Crystal record: MgPb2Br6 (P-31m)

MgPb2Br6 was modelled from MgSn2Br6 (P-31m; itself a randomly generated crystal) by replacing Sn by Pb.

Method
We optimised the atoms and lattice with plane-wave PBEsol in our DFT code, keeping the symmetry. We then ran the hybrid PBE0 (VASP) on the result. For comparison we relaxed it with the machine-learned potential PET-MAD-S 1.6+D3(BJ).

Computing times, on virtual CPUs of a shared Intel Xeon (Granite Rapids) server
Method | k-points | One run
PBEsol (our DFT code) | 4×4×4 | 54 s on 1 CPU
r2SCAN (our DFT code) | 4×4×4 | 41 s on 1 CPU
PBE0 (VASP) | 2×2×2 | not given
PET-MAD-S 1.6+D3(BJ) | n/a | under 1 s on 1 CPU
One run is the wall time to compute the 9-atom cell from scratch, at fixed geometry with those k-points, plus any analysis of its bands, orbitals and charges, which differs between methods.

The PBE0 k-mesh misses a band edge, which was reached by a step of 0.61 eV along the PBEsol bands. Spin-orbit coupling is left out of the properties listed below, though the crystal holds Pb. The formation energy's elemental references include the Br2 molecule. In PBEsol, the conduction edge lies off the points of symmetry and was only roughly located, which at times puts the electron mass 10% or more off.

Structure
The crystal is trigonal (P-31m). Its primitive cell in POSCAR format:
MgPb2Br6
1.0
7.2226 0 0
-3.6113 6.2549 0
0 0 6.2948
Mg Br Pb
1 6 2
Direct
0 0 0
0 0.3157 0.2282
0 0.6843 0.7718
0.6843 0.6843 0.2282
0.6843 0 0.7718
0.3157 0.3157 0.7718
0.3157 0 0.2282
0.6667 0.3333 0.5
0.3333 0.6667 0.5

Stability
At 0 K, PBEsol finds no imaginary vibration at the zone centre.

Properties
Property | Method and value
Band gap (eV) | PBEsol gives 2.14, PBE0 gives 3.80
Formation energy (eV/atom) | PBEsol gives −1.174, PET-MAD-S 1.6+D3(BJ) gives −1.402
Volume per atom (Å³) | PBEsol gives 31.60, PET-MAD-S 1.6+D3(BJ) gives 32.01
Mean static permittivity | PBEsol gives 16.1
Bulk modulus (GPa) | PBEsol gives 32, PET-MAD-S 1.6+D3(BJ) gives 33
Harmonic-mean electron mass (m_e) | PBEsol gives 0.349

In PBEsol the gap is indirect; the valence edge is mainly Br p; the conduction edge is mainly Pb p and Mg s.